Relaxed structures: Pna21 ZnCl2(100) on C2/c BiVO4(110)

2 cells of ZnCl2(100) on 3 of BiVO4(110), with [011] along [1-1-2]; the film is strained by +4.4% and +1.8% in the plane and −1.4% along its normal. The learned potential PET-MAD placed the film on the substrate, for up to three pairs of terminations. DFT then relaxed up to 6 Å on each side of the interface, with the rest of the substrate held and the rest of the film rigid, and the same atoms of each slab alone.

The interface (24 Bi, 48 Cl, 96 O, 24 V and 24 Zn atoms), relaxed in r2SCAN+rVV10:
216
Lattice="-7.6648 6.323 0 -7.6664 -6.323 0 0 0 50.4" pbc="T T F"
O -9.778 -2.325 6.968
O -4.667 -2.325 6.968
O -7.222 3.998 6.968
Bi -6.342 -4.201 7.201
Bi -8.897 2.122 7.201
Bi -3.786 2.122 7.201
O -13.42 -0.037 7.38
O -8.31 -0.037 7.38
O -3.199 -0.037 7.38
O -8.209 -5.301 7.844
O -10.763 1.022 7.844
O -5.652 1.022 7.844
V -8.828 -1.511 8.044
V -3.718 -1.511 8.044
V -6.272 4.812 8.044
O -7.395 -2.547 8.338
O -9.949 3.776 8.338
O -4.839 3.776 8.338
O -5.26 -4.105 9.052
O -7.814 2.218 9.052
O -2.704 2.218 9.052
V -8.96 -5.154 9.343
V -11.514 1.169 9.343
V -6.404 1.169 9.343
O -9.644 -1.286 9.582
O -4.534 -1.286 9.582
O -7.088 5.037 9.582
O -12.183 -0.229 10.11
O -7.072 -0.229 10.11
O -1.962 -0.229 10.11
O -7.771 -4.564 10.378
Bi -11.449 -2.432 10.438
Bi -6.339 -2.432 10.438
O -10.325 1.76 10.378
O -5.215 1.76 10.378
Bi -8.893 3.891 10.438
Bi -14.027 0.146 11.688
Bi -8.916 0.146 11.688
Bi -3.806 0.146 11.688
O -10.191 -4.097 11.803
O -5.08 -4.097 11.803
O -7.635 2.226 11.803
O -8.228 -2.155 12.031
O -3.117 -2.155 12.031
O -5.672 4.168 12.031
O -10.783 -1.178 12.464
O -5.672 -1.178 12.464
O -8.227 5.145 12.464
V -8.941 -3.512 12.82
V -11.495 2.811 12.82
V -6.385 2.811 12.82
O -7.664 -4.643 13.111
O -10.218 1.681 13.111
O -5.108 1.681 13.111
O -12.773 0.281 13.708
O -7.663 0.281 13.708
O -2.552 0.281 13.708
V -11.496 -0.85 13.999
V -6.385 -0.85 13.999
V -1.275 -0.85 13.999
O -9.654 -3.183 14.355
O -4.543 -3.183 14.355
O -7.098 3.14 14.355
O -12.209 -2.207 14.788
O -7.099 -2.207 14.788
O -9.653 4.116 14.788
O -10.219 -0.305 15.031
O -5.108 -0.305 15.031
O -7.663 6.018 15.031
Bi -6.386 -4.543 15.162
Bi -8.941 1.78 15.162
Bi -3.83 1.78 15.162
Bi -8.941 -1.89 16.337
Bi -3.831 -1.89 16.337
Bi -6.385 4.433 16.337
O -12.774 0.195 16.468
O -7.663 0.195 16.468
O -2.553 0.195 16.468
O -8.229 -4.226 16.711
O -10.784 2.097 16.711
O -5.673 2.097 16.711
O -10.784 -3.249 17.143
O -5.674 -3.249 17.143
O -8.228 3.074 17.143
V -11.497 0.74 17.5
V -6.386 0.74 17.5
V -1.276 0.74 17.5
O -10.22 -0.391 17.791
O -5.109 -0.391 17.791
O -7.664 5.932 17.791
O -12.775 -1.79 18.388
O -7.664 -1.79 18.388
O -2.554 -1.79 18.388
V -11.498 -2.921 18.678
V -6.387 -2.921 18.678
V -8.941 3.402 18.678
O -12.21 1.069 19.035
O -7.099 1.069 19.035
O -1.989 1.069 19.035
O -7.065 -4.296 19.436
O -9.626 2.023 19.429
O -4.52 2.021 19.412
O -10.226 -2.372 19.722
O -5.118 -2.352 19.702
O -7.687 3.975 19.707
Bi -14.068 -0.278 19.814
Bi -8.971 -0.286 19.82
Bi -3.842 -0.294 19.779
Bi -11.539 2.296 21.031
Bi -6.433 2.329 21.015
Bi -8.974 -3.96 21.119
O -12.678 -1.945 21.095
O -7.561 -1.907 21.129
O -2.493 -1.872 21.117
O -10.803 0.07 21.349
O -0.6 0.099 21.347
O -5.689 0.056 21.35
O -13.338 1.145 21.901
O -8.229 1.149 21.885
O -3.113 1.204 21.975
V -11.467 -1.344 22.135
V -8.932 5.042 22.126
V -6.352 -1.318 22.156
O -7.562 3.969 22.431
O -10.076 -2.394 22.527
O -5.018 -2.441 22.494
O -10.426 2.446 23.111
O -5.425 2.361 23.135
O -7.783 -3.879 23.231
V -4.045 1.327 23.428
V -9.03 1.393 23.414
V -6.424 -4.955 23.457
O -12.249 -1.119 23.579
O -7.153 -1.085 23.637
O -2.01 -1.063 23.636
O -4.6 -0.177 23.939
O -14.696 -0.075 24.013
O -9.631 -0.058 24.094
Bi -3.771 -2.234 24.287
Bi -6.513 4.036 24.347
Bi -8.916 -2.067 24.425
O -8.053 2.196 24.478
O -5.31 -4.322 24.643
O -3.249 2.028 24.768
Zn -12.474 1.403 26.401
Zn -3.841 1.535 26.531
Cl -12.173 -0.829 26.687
Cl -7.927 -0.613 26.733
Cl -8.154 4.967 26.704
Cl -4.098 -0.716 27.025
Cl -5.88 2.317 27.242
Cl -10.446 2.164 27.271
Cl -9.837 -3.849 27.732
Cl -6.325 -3.784 27.684
Zn -6.179 -1.486 27.75
Zn -6.296 4.528 27.82
Zn -10.154 1.62 29.49
Cl -10.018 -0.653 29.781
Cl -13.836 -0.93 29.881
Cl -6.168 -0.773 29.906
Cl -2.325 -0.585 29.918
Zn -2.259 1.687 29.866
Cl -8.229 2.52 30.357
Cl -11.917 2.378 30.723
Zn -8.143 -1.456 30.774
Cl -4.228 2.404 30.751
Zn -8.16 4.763 30.811
Cl -8.107 -3.749 30.852
Cl -8.062 -0.737 32.924
Zn -11.964 1.655 32.897
Zn -4.298 1.655 32.897
Cl -8.062 5.586 32.924
Cl -11.953 -0.634 32.972
Cl -4.287 -0.634 32.972
Cl -6.169 -3.79 33.849
Cl -6.168 2.534 33.849
Cl -10.07 -3.903 33.901
Zn -6.16 -1.502 33.921
Cl -10.069 2.42 33.901
Zn -6.159 4.821 33.921
Zn -9.995 1.656 36.04
Zn -2.33 1.657 36.04
Cl -13.899 -0.742 36.062
Cl -6.234 -0.742 36.062
Cl -9.999 -0.629 36.112
Cl -2.333 -0.629 36.112
Cl -8.124 -3.798 36.992
Cl -11.895 2.427 37.039
Cl -4.229 2.427 37.039
Cl -8.123 2.525 36.992
Zn -8.129 -1.51 37.063
Zn -8.128 4.813 37.063
Cl -8.066 -0.763 39.217
Zn -11.933 1.725 39.2
Zn -4.267 1.725 39.2
Cl -8.065 5.56 39.217
Cl -11.92 -0.581 39.277
Cl -4.255 -0.581 39.277
Cl -6.178 -3.744 40.09
Cl -6.177 2.579 40.09
Zn -6.106 -1.471 40.178
Zn -6.106 4.852 40.178
Cl -10.045 -3.966 40.266
Cl -10.044 2.357 40.266
Cl -14.067 -0.704 42.324
Cl -6.401 -0.704 42.324
Zn -10.374 1.791 42.497
Zn -2.709 1.791 42.497
Zn -8.362 -1.633 42.72
Cl -10.266 -0.555 42.705
Cl -2.6 -0.555 42.705
Zn -8.361 4.69 42.72
Cl -8.343 -3.754 43.337
Cl -8.343 2.569 43.337
Cl -12.182 2.47 43.414
Cl -4.516 2.47 43.414

The strained slab of Pna21 ZnCl2(100) alone (48 Cl and 24 Zn atoms), relaxed in r2SCAN+rVV10:
72
Lattice="-7.6648 6.323 0 -7.6664 -6.323 0 0 0 30.24" pbc="T T F"
Cl -8.349 -0.643 6.693
Cl -8.349 5.683 6.693
Cl -12.169 -0.556 6.754
Cl -4.501 -0.556 6.762
Cl -6.437 -3.687 7.377
Zn -12.194 1.566 7.371
Zn -4.531 1.567 7.372
Cl -6.437 2.637 7.364
Zn -6.537 -1.338 7.589
Zn -6.537 4.986 7.586
Cl -10.233 -3.837 7.779
Cl -10.229 2.484 7.779
Cl -13.866 -0.798 9.824
Cl -6.202 -0.795 9.826
Zn -9.926 1.696 9.915
Zn -2.261 1.694 9.913
Cl -10 -0.577 10.015
Cl -2.334 -0.578 10.014
Cl -8.083 -3.735 10.822
Cl -8.08 2.589 10.821
Zn -8.086 -1.432 10.893
Cl -11.887 2.406 10.879
Cl -4.221 2.404 10.879
Zn -8.084 4.892 10.892
Zn -11.953 1.66 13.031
Zn -4.288 1.66 13.031
Cl -8.052 -0.732 13.057
Cl -11.942 -0.628 13.105
Cl -4.276 -0.628 13.105
Cl -8.051 5.591 13.057
Cl -10.059 -3.898 14.034
Cl -6.158 -3.784 13.983
Cl -10.058 2.425 14.034
Cl -6.158 2.539 13.983
Zn -6.149 -1.497 14.055
Zn -6.148 4.826 14.055
Cl -13.889 -0.737 16.196
Cl -6.223 -0.737 16.196
Cl -9.988 -0.623 16.246
Cl -2.323 -0.623 16.246
Zn -9.985 1.662 16.174
Zn -2.319 1.662 16.174
Cl -8.113 -3.793 17.126
Cl -8.112 2.53 17.126
Zn -8.119 -1.505 17.197
Cl -11.884 2.432 17.173
Cl -4.219 2.432 17.173
Zn -8.118 4.818 17.197
Zn -11.922 1.73 19.333
Zn -4.257 1.73 19.333
Cl -8.055 -0.758 19.351
Cl -11.91 -0.575 19.411
Cl -4.244 -0.575 19.411
Cl -8.054 5.565 19.351
Cl -6.167 -3.739 20.223
Cl -6.167 2.584 20.223
Zn -6.096 -1.466 20.311
Zn -6.095 4.857 20.311
Cl -10.034 -3.961 20.4
Cl -10.033 2.362 20.4
Cl -14.056 -0.699 22.457
Cl -6.39 -0.699 22.457
Zn -10.364 1.796 22.63
Zn -2.698 1.796 22.63
Cl -2.59 -0.55 22.838
Cl -10.255 -0.55 22.838
Zn -8.351 -1.628 22.853
Zn -8.35 4.695 22.853
Cl -8.333 -3.749 23.471
Cl -12.171 2.475 23.547
Cl -4.506 2.475 23.547
Cl -8.332 2.574 23.471
